Relaxed crystal structures

LiGd (P4/nmm), relaxed in r2SCAN:
{"group": "P4/nmm", "origin": 2, "cell": {"a": 3.696, "c": 7.967}, "sites": [["Li", "2c", 0.25, 0.25, 0.0823], ["Gd", "2c", 0.25, 0.25, 0.6486]]}

Fe5Al6 (I4/mmm), relaxed in BEEF-vdW:
{"group": "I4/mmm", "cell": {"a": 2.969, "c": 30.753}, "sites": [["Fe", "2a", 0, 0, 0], ["Fe", "4e", 0, 0, 0.0887], ["Fe", "4e", 0, 0, 0.1814], ["Al", "4e", 0, 0, 0.4546], ["Al", "4e", 0, 0, 0.3644], ["Al", "4e", 0, 0, 0.2775]]}
